Relaxed structures: amorphous Sn61Zn24Si15 oxide

A learned potential made each cell by melting and quenching, and DFT then relaxed it at 0 K.

A cell of the glass, with its volume free (O63Si5Sn22Zn9), relaxed in r2SCAN+rVV10:
99
Lattice="10.7843 0 0 0 10.7843 0 0 0 10.7843" pbc="T T T"
O 2.663 10.764 0.115
O 5.764 0.261 0.217
O 10.115 10.679 0.202
O 1.281 8.506 0.339
O 4.178 6.264 0.425
Sn 8.357 3.831 0.476
Zn 7.111 9.665 0.502
O 9.236 7.532 0.61
O 6.466 7.584 0.555
O 4.298 8.969 0.645
O 0.121 5.094 0.836
O 4.013 2.032 1.021
Si 4.894 7.53 1.084
Sn 0.981 10.411 1.24
O 1.144 1.75 1.31
O 6.67 3.063 1.399
Sn 0.207 7.087 1.411
Sn 4.179 10.779 1.595
O 9.355 2.641 1.79
O 8.414 5.22 1.991
Zn 7.787 7.258 2.031
Sn 0.346 3.487 2.167
O 7.41 9.325 2.334
O 10.656 9.352 2.462
O 2.141 4.146 2.59
O 1.721 7.003 2.65
O 4.576 7.527 2.746
O 2.519 10.127 2.79
Zn 7.68 2.499 2.917
O 9.724 7.158 3.178
O 5.094 0.079 3.39
O 7.025 6.623 3.779
Si 10.062 8.656 3.771
O 3 2.112 3.886
Si 2.992 3.752 3.898
O 4.484 4.407 3.92
Sn 2.478 8.315 3.87
O 10.358 4.088 4.005
Sn 8.698 5.357 3.963
Sn 7.069 10.132 4.061
Sn 5.124 6.238 4.227
O 7.539 1.253 4.339
O 7.414 3.852 4.378
O 8.956 9.44 4.596
O 0.568 8.516 4.808
Sn 3.733 0.608 4.888
O 3.175 6.818 5.068
O 2.208 4.246 5.279
O 3.462 9.447 5.37
O 9.061 6.354 5.643
Zn 0.35 3.644 5.729
O 6.335 9.444 5.738
Sn 6.99 2.611 5.854
O 5.114 1.533 5.973
O 5.581 6.957 6.016
Zn 7.504 7.472 6.222
O 2.612 1.57 6.593
O 0.871 10.546 6.603
Sn 2.318 5.836 6.661
Sn 10.62 8.901 6.73
O 10.707 2.197 6.913
O 5.737 3.825 6.902
Sn 4.616 8.459 6.985
O 8.742 8.724 7.146
O 7.542 1.294 7.202
O 8.379 3.817 7.199
O 1.286 7.568 7.222
Si 1.15 1.167 7.322
Zn 9.392 5.519 7.28
Sn 4.183 2.672 7.421
O 0.601 4.882 7.358
Zn 7.39 10.158 7.392
O 3.145 4.33 7.8
O 3.71 6.801 7.998
O 7.169 6.689 8.076
Sn 8.987 2.243 8.313
Zn 6.706 4.793 8.339
O 3.182 9.399 8.35
O 5.8 9.405 8.278
O 9.472 0.355 8.484
O 1.349 1.322 8.908
O 0.009 9.067 8.871
O 9.897 6.305 8.978
O 4.248 1.582 9.127
Sn 1.827 8.225 9.161
Sn 0.436 4.86 9.511
Zn 4.548 10.258 9.471
O 5.166 4.012 9.574
Sn 3.654 5.305 9.59
Si 9.671 10.027 9.608
O 1.842 6.305 9.712
Sn 8.167 7.099 9.74
O 7.558 2.409 9.813
O 9.949 3.348 9.766
O 8.218 9.241 9.755
O 7.597 5.198 10.105
O 2.178 3.886 10.189
Sn 2.43 1.945 10.46
Sn 5.69 2.321 10.621

A cell of the glass, with its volume free (O64Si6Sn22Zn8), relaxed in r2SCAN+rVV10:
100
Lattice="10.8749 0 0 0 10.8749 0 0 0 10.8749" pbc="T T T"
O 9.314 9.169 0.244
O 6.732 9.07 0.32
O 0.711 7.218 0.401
O 4.082 10.152 0.374
O 3.345 7.263 0.663
Zn 5.033 8.22 0.663
Zn 1.441 1.604 0.752
O 1.903 4.981 0.761
Sn 7.301 5.478 0.896
Sn 0.07 4.192 1.02
Sn 0.297 9.117 0.95
O 9.607 2.737 1.086
O 7.019 1.93 1.397
O 1.19 10.834 1.647
Sn 8.057 8.931 1.781
O 5.568 5.31 1.946
Sn 1.918 6.571 2.075
O 8.133 6.968 2.197
O 1.205 2.896 2.293
O 8.113 4.509 2.425
O 1.692 8.495 2.515
O 0.075 5.545 2.557
Sn 8.394 2.538 2.733
O 9.928 9.17 2.714
O 5.099 7.758 2.846
O 3.645 2.377 3.144
Si 4.908 6.135 3.115
O 3.287 5.859 3.332
O 7.073 9.79 3.286
O 9.309 0.928 3.403
Sn 2.1 10.312 3.361
Si 2.095 2.672 3.604
Sn 9.236 5.761 3.622
O 4.099 10.437 3.561
O 6.848 1.822 4.054
O 1.647 1.229 4.332
O 9.385 3.728 4.333
Si 10.363 8.949 4.292
Sn 4.883 1.443 4.377
O 10.491 7.323 4.448
Sn 5.441 9.026 4.35
O 5.376 5.741 4.648
Sn 8.031 0.173 4.685
O 0.862 9.672 4.735
O 2.028 3.69 4.855
Zn 3.707 4.675 5.116
O 8.366 6.232 5.324
O 9.196 9.495 5.298
O 6.004 10.73 5.403
O 4.841 3.104 5.585
O 6.552 8.177 5.688
O 3.657 0.81 6.041
O 3.976 8.991 6.115
Sn 6.625 6.294 6.225
Sn 9.158 3.368 6.288
O 7.179 3.902 6.317
O 2.52 5.748 6.284
Zn 10.007 7.165 6.344
O 8.626 1.307 6.364
Sn 1.76 1.422 6.447
O 0.186 2.705 6.504
O 10.258 5.227 6.683
Si 5.876 3.074 6.84
Sn 1.214 4.427 7.024
Sn 3.035 7.492 7.005
O 1.014 8.001 7.042
Sn 4.92 10.553 7.189
O 6.116 1.516 7.31
O 4.941 6.479 7.401
O 1.032 0.045 7.549
O 2.457 2.963 7.638
Sn 7.809 0.63 8.072
O 5.266 3.72 8.141
O 7.433 5.92 8.12
Sn 0.066 9.346 8.201
O 6.57 9.935 8.215
O 9.544 7.642 8.328
O 9.209 3.606 8.357
O 9.22 10.251 8.625
O 0.802 5.432 8.84
Sn 9.443 5.606 8.756
O 3.815 10.841 8.821
O 3.034 7.77 8.945
Sn 5.551 5.399 9.082
Zn 2.762 3.226 9.554
O 3.606 4.991 9.558
Zn 7.948 8.911 9.579
O 8.039 1.654 9.776
Zn 9.775 2.514 9.897
Zn 2.85 9.366 9.974
O 0.966 9.656 9.978
O 5.615 1.384 10.144
Sn 2.21 6.304 10.087
Si 4.231 0.604 10.318
O 0.734 2.918 10.321
O 6.667 3.913 10.507
O 6.237 6.625 10.49
O 3.135 1.726 10.695
Si 6.815 2.285 10.74
O 9.264 5.315 10.76

A cell of the glass, with its volume free (O63Si5Sn22Zn9), relaxed in r2SCAN+rVV10:
99
Lattice="10.6473 0 0 0 10.6473 0 0 0 10.6473" pbc="T T T"
Sn 9.79 5.28 0.127
O 6.198 9.283 0.552
O 4.189 0.757 0.767
O 6.819 1.82 0.818
O 1.883 1.855 0.928
Zn 2.523 10.404 0.992
O 0.909 6.177 1.076
O 9.73 1.355 1.153
Sn 4.733 5.342 1.152
O 8.595 6.269 1.531
O 9.442 8.841 1.531
Sn 0.753 8.154 1.598
O 2.83 8.419 1.561
Sn 8.415 2.809 1.735
O 4.527 3.372 1.75
Sn 5.839 0.307 1.82
O 10.09 4.032 1.815
Sn 7.542 8.053 1.818
O 5.726 6.98 1.984
Zn 0.808 2.619 2.334
O 1.005 10.137 2.32
O 3.434 5.887 2.589
O 7.427 9.952 2.627
Sn 9.401 0.043 2.662
O 7.368 4.116 2.94
Zn 1.417 5.323 2.92
Sn 4.009 7.762 3.063
O 4.812 9.62 3.21
O 8.29 1.642 3.367
O 0.627 7.135 3.441
O 5.519 1.464 3.546
O 2.076 3.599 3.465
Sn 8.671 5.528 3.518
Sn 3.885 2.904 3.643
O 0.208 1.521 3.824
O 7.831 7.393 3.77
O 10.053 9.578 4.208
Sn 1.404 10.578 4.229
O 3.127 1.021 4.3
Zn 6.966 2.701 4.434
O 10.273 4.807 4.358
O 2.375 8.695 4.503
O 4.834 7.19 4.857
Si 1.364 7.408 4.882
Sn 4.821 0.041 4.956
Zn 10.265 2.957 5.008
O 5.128 3.654 5.041
O 2.353 6.161 5.189
O 7.545 5.522 5.503
Sn 6.759 7.51 5.51
O 6.318 9.551 5.722
O 8.375 3.052 5.833
O 0.335 7.656 6.106
O 0.921 10.593 6.145
Sn 9.909 9.413 6.172
O 5.795 1.408 6.35
O 8.704 0.284 6.503
O 2.882 2.911 6.533
Si 8.171 4.459 6.592
Sn 3.735 6.415 6.615
O 8.438 8.006 6.576
O 3.762 10.45 6.699
O 0.263 2.599 6.879
Sn 4.796 3.087 7.014
Zn 2.033 1.202 7.134
O 9.524 5.072 7.24
O 5.744 7.093 7.185
Sn 6.948 0.043 7.357
O 3.066 7.991 7.546
Zn 9.449 1.672 7.7
O 4.587 4.949 7.713
O 7.025 4.15 7.787
Sn 1.435 3.816 7.901
O 2.069 5.65 7.885
Sn 9.574 6.965 7.932
Si 3.344 9.49 7.942
O 10.206 8.97 8.221
O 1.98 10.209 8.456
O 7.684 1.5 8.563
Sn 6.234 5.916 8.74
O 6.833 9.257 8.682
O 2.287 2.297 8.972
O 4.983 2.449 9.031
O 10.443 0.702 9.13
O 8.092 6.467 9.237
O 4.342 9.66 9.215
Si 0.517 9.913 9.153
O 0.024 6.643 9.519
Sn 6.837 2.873 9.7
O 0.399 3.981 9.706
Si 5.65 8.839 9.716
Zn 1.864 5.881 9.893
O 5.261 7.264 9.863
Zn 0.344 2.088 10.341
O 6.049 4.7 10.375
O 8.495 3.658 10.478
O 3.291 4.692 10.511
O 1.014 9.294 10.543
Sn 3.494 2.596 10.599

A cell of the glass, with its volume free (O65Si6Sn22Zn9), relaxed in r2SCAN+rVV10:
102
Lattice="10.9068 0 0 0 10.9068 0 0 0 10.9068" pbc="T T T"
O 1.677 5.264 0.017
Si 8.484 6.427 0.094
O 10.005 7.024 0.172
O 10.199 9.906 0.179
Sn 1.348 10.099 0.202
O 5.97 9.568 0.34
Zn 0.479 2.787 0.504
Sn 3.588 5.544 0.566
O 1.062 1.023 0.785
O 8.546 4.951 0.829
O 5.595 5.532 0.898
Zn 8.459 9.26 0.887
O 4.453 1.007 1.046
O 7.649 7.449 1.076
Sn 4.217 9.729 1.277
Sn 6.691 3.895 1.425
O 9.769 2.895 1.667
O 4.377 7.762 1.722
O 1.777 3.087 1.994
O 2.343 9.874 1.995
O 7.067 2.004 2.179
Sn 6.034 6.877 2.347
O 2.879 5.513 2.418
O 8.237 10.381 2.416
Zn 1.691 1.088 2.623
O 4.957 3.526 2.581
Sn 8.943 1.392 2.77
Sn 9.421 4.603 2.808
Sn 5.117 1.523 2.93
Si 2.013 4.283 3.007
O 7.249 5.137 2.982
O 5.36 10.35 3.169
O 0.509 4.798 3.525
O 10.687 0.731 3.619
O 3.307 1.086 3.677
O 6.885 7.891 3.821
O 8.85 3.129 4.056
O 9.412 6.171 4.104
Sn 7.2 9.826 4.127
O 5.022 6.086 4.172
O 2.846 3.722 4.352
Zn 3.643 10.32 4.514
Sn 5.02 4.162 4.638
O 8.05 0.743 4.65
O 5.824 2.314 4.778
Zn 7.553 6.309 4.818
O 2.738 8.67 4.993
O 9.031 9.171 4.975
Zn 3.568 6.902 5.159
Sn 9.997 0.07 5.4
Sn 0.041 5.912 5.392
Sn 7.754 2.625 5.683
O 2.006 5.857 5.667
O 7.019 4.609 5.78
O 6.085 9.92 5.867
O 0.325 7.95 6.011
O 0.995 10.473 6.031
Si 1.623 8.935 6.149
O 3.714 0.252 6.337
O 9.625 1.829 6.295
Sn 2.194 3.868 6.309
O 0.193 4.139 6.402
O 4.187 4.058 6.539
O 9.493 6.234 6.797
O 7.351 7.365 6.778
Sn 9.241 8.247 6.834
Zn 5.66 8.286 6.919
O 4.346 6.935 7.017
O 1.47 2.142 7.227
O 9.267 10.241 7.238
Sn 5.442 0.413 7.299
O 6.823 1.807 7.267
O 2.343 9.094 7.613
Sn 2.276 0.366 7.746
Sn 7.745 5.495 7.709
Sn 10.432 2.769 7.853
O 8.626 3.705 7.873
O 2.37 4.713 8.247
Sn 4.334 5.34 8.254
O 6.132 4.726 8.511
O 5.558 9.552 8.462
O 3.916 1.314 8.607
O 10.12 8.413 8.719
O 0.349 6.151 8.883
O 0.882 0.009 9.109
Zn 7.616 2.386 9.086
O 9.417 1.546 9.19
Zn 3.091 8.279 9.24
Sn 9.767 10.485 9.199
Si 1.249 4.924 9.429
O 6.237 0.762 9.53
O 0.362 3.554 9.542
O 8.077 6.398 9.465
O 3.897 6.626 9.774
Si 10.898 7.448 9.789
O 7.97 9.696 9.761
Si 6.401 10.062 9.795
O 3.908 3.871 10.25
Sn 4.74 2.066 10.291
O 1.331 8.169 10.319
O 3.283 9.894 10.347
O 6.528 3.004 10.582

A cell of the glass, with its volume free (O65Si5Sn23Zn9), relaxed in r2SCAN+rVV10:
102
Lattice="10.7744 0 0 0 10.7744 0 0 0 10.7744" pbc="T T T"
Sn 5.772 5.199 0.038
O 1.108 2.916 0.131
O 7.593 9.427 0.069
Zn 3.496 7.58 0.23
O 4.815 9.304 0.273
O 1.571 7.941 0.542
O 7.362 6.297 0.591
Zn 2.787 1.571 0.672
O 10.284 10.169 0.779
O 8.632 1.59 1.077
O 4.289 6.053 1.052
O 0.043 5.279 1.266
O 6.018 3.96 1.614
Sn 1.242 9.71 1.593
Sn 5.931 1.983 1.674
Sn 8.543 10.389 1.691
O 4.219 0.912 1.868
O 1.226 1.095 2.137
O 6.639 0.074 2.208
O 2.91 3.232 2.19
Sn 4.826 9.74 2.223
Zn 7.437 7.054 2.311
Zn 3.464 5.097 2.488
O 2.917 9.075 2.602
O 8.608 8.547 2.664
Si 0.464 5.279 2.81
O 5.784 8.02 2.808
Si 1.666 2.478 2.919
O 1.849 6.146 3.144
O 0.548 3.655 3.211
O 0.478 9.087 3.505
O 6.495 2.32 3.55
Zn 6.589 4.295 3.641
O 10.075 6.031 3.625
O 8.796 0.168 3.728
O 4.625 4.427 4.12
O 7.214 6.161 4.085
O 5.176 10.044 4.208
Sn 2.117 8.063 4.277
O 2.201 1.871 4.355
Sn 9.367 9.064 4.412
Sn 6.78 0.586 4.463
O 3.888 7.185 4.644
Sn 5.714 8.149 4.835
O 8.189 3.83 4.938
Sn 8.918 5.686 5.137
Sn 3.741 2.838 5.175
Zn 0.912 0.379 5.254
O 7.355 9.387 5.44
O 2.357 9.91 5.391
O 5.024 1.285 5.518
O 2.505 4.558 5.584
Sn 4.309 5.559 5.836
O 9.222 7.528 5.828
O 1.201 7.28 5.927
O 10.188 9.889 6.102
O 7.87 1.134 6.154
Sn 9.219 2.762 6.233
O 0.114 1.793 6.265
O 10.279 4.699 6.35
O 5.872 6.766 6.387
Sn 3.782 0.025 6.589
O 4.949 3.78 6.649
O 4.674 9.035 6.556
O 3.033 2.001 6.926
Sn 1.361 5.371 7.018
Sn 10.669 8.22 7.252
Sn 7.889 10.16 7.263
O 3.388 6.205 7.511
O 8.394 3.416 7.907
Zn 1.127 1.723 7.954
Sn 4.773 7.652 8.005
O 2.396 0.052 8.117
O 5.027 0.709 8.257
Sn 4.462 2.697 8.301
O 1.639 3.728 8.255
O 0.479 6.628 8.326
O 9.009 8.878 8.304
O 6.462 8.962 8.43
O 8.178 6.007 8.57
O 7.732 0.522 8.884
O 0.684 9.214 8.869
Si 8.787 4.599 9.004
O 3.282 8.514 9.125
O 10.383 1.371 9.213
Zn 7.228 2.376 9.273
O 5.781 3.89 9.251
Si 2.178 9.71 9.265
O 10.319 4.564 9.531
O 5.693 6.823 9.537
Zn 9.92 10.255 9.634
Sn 7.805 7.591 9.808
Si 1.963 3.865 9.865
Sn 6.043 10.404 9.853
O 3.332 2.901 9.96
O 2.148 5.411 10.217
O 8.2 3.744 10.342
O 5.944 1.505 10.546
Sn 0.402 6.454 10.468
O 9.635 7.626 10.541
Sn 9.925 2.622 10.733
O 2.199 10.517 10.698

A cell of the glass, with its volume free (O64Si6Sn22Zn8), relaxed in r2SCAN+rVV10:
100
Lattice="11.0327 0 0 0 11.0327 0 0 0 11.0327" pbc="T T T"
O 0.39 3.032 0.02
O 5.041 0.776 0.069
O 8.359 9.314 0.067
Sn 6.795 10.672 0.216
Sn 9.778 2.061 0.341
O 6.109 3.34 0.339
O 8.288 6.656 0.353
Si 4.558 8.055 0.721
O 0.13 8.783 0.658
Sn 4.227 2.515 0.919
O 10.566 0.29 1.014
O 7.854 1.276 1.021
O 4.014 4.429 1.255
Sn 2.421 5.463 1.406
Si 7.026 2.665 1.473
O 3.491 9.018 1.478
O 5.588 7.239 1.694
Sn 7.775 8.1 1.688
O 2.707 1.79 1.868
O 8.291 3.53 2.024
O 6.667 9.88 2.009
Sn 10.78 9.784 2.341
O 5.799 2.104 2.419
O 1.82 7.071 2.411
O 10.653 2.315 2.715
O 1.246 4.52 2.738
Si 2.635 8.458 2.749
O 9.473 8.365 2.86
Zn 6.133 0.371 3.114
Sn 1.574 2.55 3.247
O 1.497 9.452 3.3
Si 8.301 4.455 3.454
O 6.759 4.926 3.46
O 9.414 5.664 3.451
Sn 5.556 6.476 3.635
O 7.216 7.657 3.58
O 3.881 5.436 3.695
O 3.799 8.165 3.827
Zn 0.564 5.937 3.911
O 10.362 10.799 4.004
Sn 9.545 1.616 4.214
O 7.763 0.733 4.26
O 2.028 0.954 4.407
O 8.652 3.386 4.623
Sn 8.941 7.35 4.648
O 5.534 10.45 4.617
O 2.637 3.405 4.882
Si 3.291 4.894 5.118
Zn 1.045 10.478 5.068
O 10.818 7.071 5.412
O 2.051 5.912 5.489
O 5.478 7.245 5.514
Sn 4.521 8.973 5.505
O 10.827 1.891 5.714
Sn 7.282 10.461 5.689
O 8.624 9.007 5.763
Zn 2.856 1.655 5.878
O 7.973 6.089 5.873
O 4.49 4.806 6.209
O 2.879 9.733 6.169
O 10.706 4.477 6.522
O 0.482 10.065 6.839
O 5.881 9.658 6.9
Si 10.679 2.863 6.966
Sn 0.731 6.21 7.042
O 8.391 0.31 7.106
Zn 5.91 6.209 7.095
Sn 8.758 4.968 7.243
Zn 9.707 9.777 7.214
O 3.761 1.821 7.436
O 9.091 2.932 7.491
Zn 4.651 3.554 7.617
Sn 2.044 9.58 7.989
O 0.693 2.457 8.102
O 1.976 4.902 8.076
O 7.021 4.967 8.128
O 4.541 7.389 8.146
O 1.792 7.544 8.222
O 9.918 6.205 8.382
O 7.293 7.787 8.542
O 6.101 2.28 8.551
Sn 8.03 1.547 8.673
Sn 5.698 8.94 8.733
O 3.966 10.132 8.764
O 10.051 8.903 8.932
Sn 4.536 1.006 9.11
O 4.55 4.708 9.178
Sn 3.233 6.186 9.165
O 6.669 10.849 9.258
Sn 1.601 3.446 9.571
O 1.456 10.588 9.555
O 9.569 0.698 9.718
Zn 6.433 4.167 9.73
Sn 8.847 7.531 9.704
O 3.252 2.364 10.068
O 8.439 2.983 10.106
Sn 10.741 10.173 10.338
O 1.829 5.254 10.537
O 5.533 8.902 10.76
O 3.609 6.989 10.995
